Relaxed structures from a DFT study of Al(C2H5)Cl adsorbed on Al/Ir-terminated IrAl(110)

They can include metastable forms and reference structures, such as a clean host or a free molecule. Learned potentials proposed many of the starting structures, and made any amorphous part.

A slab (Al33C2ClH5Ir32), relaxed in rev-vdW-DF2 with the first 32 atoms held:
73
Lattice="10.4141 0 0 -3.4714 9.8185 0 0 0 25" pbc="T T F"
Ir 0.868 1.227 6
Al 3.471 1.227 6
Ir 6.075 1.227 6
Al 8.678 1.227 6
Al 0 3.682 6
Ir 2.603 3.682 6
Al 5.207 3.682 6
Ir 7.81 3.682 6
Ir -0.868 6.136 6
Al 1.736 6.136 6
Ir 4.339 6.136 6
Al 6.943 6.136 6
Al -1.736 8.591 6
Ir 0.868 8.591 6
Al 3.471 8.591 6
Ir 6.075 8.591 6
Al 0 0 8.126
Ir 2.603 0 8.126
Al 5.207 0 8.126
Ir 7.81 0 8.126
Ir -0.868 2.455 8.126
Al 1.736 2.455 8.126
Ir 4.339 2.455 8.126
Al 6.943 2.455 8.126
Al -1.736 4.909 8.126
Ir 0.868 4.909 8.126
Al 3.471 4.909 8.126
Ir 6.075 4.909 8.126
Ir -2.603 7.364 8.126
Al 0 7.364 8.126
Ir 2.603 7.364 8.126
Al 5.207 7.364 8.126
Ir 0.881 1.223 10.214
Ir 6.067 1.237 10.198
Ir 2.612 3.671 10.214
Ir 7.804 3.686 10.193
Ir -0.873 6.141 10.193
Ir 4.344 6.133 10.198
Ir 0.857 8.595 10.198
Ir 6.079 8.588 10.199
Al 3.466 1.231 10.316
Al 8.679 1.224 10.254
Al 0.003 3.68 10.276
Al 5.207 3.686 10.273
Al 1.739 6.137 10.254
Al 6.942 6.137 10.279
Al -1.74 8.59 10.273
Al 3.475 8.588 10.271
Ir 7.834 0.007 12.266
Ir 9.511 2.439 12.256
Ir 0.871 4.948 12.256
Ir 6.07 4.899 12.281
Ir 2.605 7.339 12.267
Ir -2.595 7.372 12.281
Ir 2.61 0.009 12.358
Ir 4.334 2.446 12.358
Al 1.781 9.787 12.421
Al 0.022 0.006 12.542
Al 6.916 2.442 12.55
Al -1.732 4.907 12.49
Al 3.473 4.887 12.542
Al 0.002 7.393 12.55
Al 5.205 7.365 12.512
Al 1.658 2.51 12.67
Al 3.465 1.236 14.444
Cl 1.679 2.494 15.142
H 6.407 0.259 15.431
H 1.919 8.629 15.421
C 2.122 9.564 15.971
C 4.344 0.62 16.099
H 3.56 0.092 16.673
H 4.568 1.537 16.674
H 2.523 9.276 16.956

A slab (Al33C2ClH5Ir32), relaxed in rev-vdW-DF2 with the first 32 atoms held:
73
Lattice="10.4141 0 0 -3.4714 9.8185 0 0 0 25" pbc="T T F"
Ir 0.868 1.227 6
Al 3.471 1.227 6
Ir 6.075 1.227 6
Al 8.678 1.227 6
Al 0 3.682 6
Ir 2.603 3.682 6
Al 5.207 3.682 6
Ir 7.81 3.682 6
Ir -0.868 6.136 6
Al 1.736 6.136 6
Ir 4.339 6.136 6
Al 6.943 6.136 6
Al -1.736 8.591 6
Ir 0.868 8.591 6
Al 3.471 8.591 6
Ir 6.075 8.591 6
Al 0 0 8.126
Ir 2.603 0 8.126
Al 5.207 0 8.126
Ir 7.81 0 8.126
Ir -0.868 2.455 8.126
Al 1.736 2.455 8.126
Ir 4.339 2.455 8.126
Al 6.943 2.455 8.126
Al -1.736 4.909 8.126
Ir 0.868 4.909 8.126
Al 3.471 4.909 8.126
Ir 6.075 4.909 8.126
Ir -2.603 7.364 8.126
Al 0 7.364 8.126
Ir 2.603 7.364 8.126
Al 5.207 7.364 8.126
Ir 0.844 1.241 10.217
Ir 6.077 1.224 10.193
Ir 2.584 3.702 10.205
Ir 7.831 3.665 10.217
Ir -0.842 6.125 10.205
Ir 4.341 6.137 10.2
Ir 0.867 8.593 10.2
Ir 6.071 8.593 10.193
Al 3.471 1.229 10.278
Al 8.67 1.216 10.301
Al -0.006 3.673 10.293
Al 5.205 3.681 10.267
Al 6.945 6.137 10.278
Al 1.75 6.156 10.28
Al -1.736 8.588 10.267
Al 3.469 8.588 10.264
Ir 4.354 2.462 12.274
Ir 6.07 4.892 12.278
Ir -2.601 7.379 12.274
Ir 2.618 7.384 12.285
Ir -0.881 9.806 12.277
Ir 4.31 9.776 12.284
Al 1.794 2.446 12.441
Ir 9.544 2.447 12.365
Ir 0.859 4.895 12.361
Al 8.655 4.962 12.444
Al 5.183 0.005 12.539
Al 6.921 2.427 12.487
Al 3.47 4.913 12.513
Al 5.22 7.343 12.539
Al 0.004 7.361 12.516
Al 6.925 9.788 12.49
Al 0.587 4.45 14.68
Cl -0.768 2.651 14.971
H 2.162 6.961 15.604
H 3.276 5.627 15.923
C 2.371 6.131 16.299
C 1.188 5.159 16.41
H 0.317 5.655 16.876
H 1.433 4.307 17.067
H 2.627 6.575 17.273

A slab (Al33C2ClH5Ir32), relaxed in rev-vdW-DF2 with the first 32 atoms held:
73
Lattice="10.4141 0 0 -3.4714 9.8185 0 0 0 25" pbc="T T F"
Ir 0.868 1.227 6
Al 3.471 1.227 6
Ir 6.075 1.227 6
Al 8.678 1.227 6
Al 0 3.682 6
Ir 2.603 3.682 6
Al 5.207 3.682 6
Ir 7.81 3.682 6
Ir -0.868 6.136 6
Al 1.736 6.136 6
Ir 4.339 6.136 6
Al 6.943 6.136 6
Al -1.736 8.591 6
Ir 0.868 8.591 6
Al 3.471 8.591 6
Ir 6.075 8.591 6
Al 0 0 8.126
Ir 2.603 0 8.126
Al 5.207 0 8.126
Ir 7.81 0 8.126
Ir -0.868 2.455 8.126
Al 1.736 2.455 8.126
Ir 4.339 2.455 8.126
Al 6.943 2.455 8.126
Al -1.736 4.909 8.126
Ir 0.868 4.909 8.126
Al 3.471 4.909 8.126
Ir 6.075 4.909 8.126
Ir -2.603 7.364 8.126
Al 0 7.364 8.126
Ir 2.603 7.364 8.126
Al 5.207 7.364 8.126
Ir 0.858 1.231 10.198
Ir 6.079 1.224 10.198
Ir 2.595 3.691 10.199
Ir 7.822 3.679 10.212
Ir -0.859 6.126 10.212
Ir 4.334 6.139 10.194
Ir 0.873 8.588 10.199
Ir 6.071 8.595 10.194
Al 3.475 1.224 10.271
Al 8.674 1.224 10.266
Al -0.006 3.686 10.314
Al 5.207 3.678 10.257
Al 1.737 6.141 10.269
Al 6.946 6.134 10.276
Al -1.732 8.592 10.257
Al 3.472 8.591 10.28
Ir 7.824 0.013 12.279
Ir -0.866 2.457 12.345
Ir 4.361 2.457 12.269
Ir 6.043 4.894 12.259
Ir 2.597 7.349 12.28
Ir -2.6 7.398 12.258
Ir -0.863 9.796 12.27
Al 1.782 2.421 12.429
Ir 0.863 4.903 12.353
Al 5.209 -0.001 12.512
Al 6.961 2.462 12.542
Al -0.001 7.342 12.542
Al 5.209 7.363 12.488
Al 0.009 0.029 12.554
Al 3.445 4.89 12.553
Al 8.605 4.96 12.679
Al 0.019 3.675 14.425
Cl 8.662 4.906 15.173
H 1.931 2.499 15.632
H -0.05 0.921 15.938
C 0.949 2.875 15.969
C 0.147 1.749 16.638
H 1.161 3.687 16.688
H 9.584 2.103 17.003
H 0.686 1.324 17.5

A slab (Al33C2ClH5Ir32), relaxed in rev-vdW-DF2 with the first 32 atoms held:
73
Lattice="10.4141 0 0 -3.4714 9.8185 0 0 0 25" pbc="T T F"
Ir 0.868 1.227 6
Al 3.471 1.227 6
Ir 6.075 1.227 6
Al 8.678 1.227 6
Al 0 3.682 6
Ir 2.603 3.682 6
Al 5.207 3.682 6
Ir 7.81 3.682 6
Ir -0.868 6.136 6
Al 1.736 6.136 6
Ir 4.339 6.136 6
Al 6.943 6.136 6
Al -1.736 8.591 6
Ir 0.868 8.591 6
Al 3.471 8.591 6
Ir 6.075 8.591 6
Al 0 0 8.126
Ir 2.603 0 8.126
Al 5.207 0 8.126
Ir 7.81 0 8.126
Ir -0.868 2.455 8.126
Al 1.736 2.455 8.126
Ir 4.339 2.455 8.126
Al 6.943 2.455 8.126
Al -1.736 4.909 8.126
Ir 0.868 4.909 8.126
Al 3.471 4.909 8.126
Ir 6.075 4.909 8.126
Ir -2.603 7.364 8.126
Al 0 7.364 8.126
Ir 2.603 7.364 8.126
Al 5.207 7.364 8.126
Ir 0.888 1.21 10.217
Ir 6.056 1.247 10.205
Ir 2.63 3.67 10.206
Ir 7.813 3.682 10.2
Ir -0.871 6.138 10.193
Ir 4.339 6.138 10.2
Ir 0.844 8.604 10.217
Ir 6.078 8.588 10.193
Al 3.465 1.219 10.293
Al 8.676 1.226 10.267
Al 0.003 3.682 10.278
Al 5.221 3.701 10.28
Al 1.736 6.133 10.266
Al 6.94 6.133 10.264
Al -1.744 8.579 10.301
Al 3.471 8.593 10.278
Ir 7.826 0.007 12.274
Ir 9.543 2.437 12.277
Ir 0.872 4.924 12.274
Ir 6.09 4.929 12.286
Ir 7.782 7.321 12.284
Ir 2.591 7.35 12.277
Ir 4.331 2.44 12.362
Al 1.714 2.507 12.445
Ir -0.868 9.81 12.365
Al 1.795 9.809 12.44
Al 6.942 2.458 12.513
Al -1.721 4.888 12.539
Al 3.477 4.905 12.517
Al -0.017 7.333 12.49
Al 5.184 7.368 12.539
Al 6.922 9.79 12.486
Al 4.074 1.98 14.679
Cl 2.693 0.201 14.97
H 5.797 4.394 15.596
H 6.833 2.993 15.902
C 5.963 3.55 16.287
C 4.725 2.651 16.407
H 3.888 3.199 16.88
H 4.922 1.785 17.061
H 6.254 3.976 17.26

A slab (Al33C2ClH5Ir32), relaxed in rev-vdW-DF2 with the first 32 atoms held:
73
Lattice="10.4141 0 0 -3.4714 9.8185 0 0 0 25" pbc="T T F"
Ir 0.868 1.227 6
Al 3.471 1.227 6
Ir 6.075 1.227 6
Al 8.678 1.227 6
Al 0 3.682 6
Ir 2.603 3.682 6
Al 5.207 3.682 6
Ir 7.81 3.682 6
Ir -0.868 6.136 6
Al 1.736 6.136 6
Ir 4.339 6.136 6
Al 6.943 6.136 6
Al -1.736 8.591 6
Ir 0.868 8.591 6
Al 3.471 8.591 6
Ir 6.075 8.591 6
Al 0 0 8.126
Ir 2.603 0 8.126
Al 5.207 0 8.126
Ir 7.81 0 8.126
Ir -0.868 2.455 8.126
Al 1.736 2.455 8.126
Ir 4.339 2.455 8.126
Al 6.943 2.455 8.126
Al -1.736 4.909 8.126
Ir 0.868 4.909 8.126
Al 3.471 4.909 8.126
Ir 6.075 4.909 8.126
Ir -2.603 7.364 8.126
Al 0 7.364 8.126
Ir 2.603 7.364 8.126
Al 5.207 7.364 8.126
Ir 0.872 1.226 10.193
Ir 6.076 1.225 10.2
Ir 2.601 3.682 10.2
Ir 7.785 3.693 10.206
Ir 4.359 6.116 10.206
Ir -0.889 6.154 10.216
Ir 0.866 8.594 10.193
Ir 6.099 8.577 10.216
Al 3.474 1.231 10.263
Al 8.678 1.23 10.266
Al -0.002 3.682 10.278
Al 5.194 3.662 10.282
Al 1.738 6.137 10.266
Al 6.949 6.144 10.293
Al -1.727 8.603 10.301
Al 3.472 8.589 10.278
Ir 2.634 0.043 12.282
Ir 7.825 0.011 12.277
Ir 4.324 2.433 12.285
Ir 9.543 2.439 12.273
Ir 0.874 4.926 12.277
Ir 2.589 7.356 12.273
Al -1.71 4.857 12.445
Ir 6.086 4.925 12.366
Ir -2.598 7.369 12.365
Al 5.149 7.371 12.442
Al 0.019 0.03 12.486
Al 1.723 2.476 12.54
Al 6.937 2.456 12.517
Al 3.474 4.904 12.514
Al 0.022 7.391 12.487
Al 1.76 9.814 12.54
Al 6.371 5.359 14.687
Cl 7.685 7.201 14.957
H 4.883 4.155 16.303
C 5.856 4.658 16.447
H 6.571 3.847 16.682
H 5.056 6.464 17.404
C 5.793 5.671 17.598
H 6.763 6.164 17.76
H 5.51 5.187 18.546
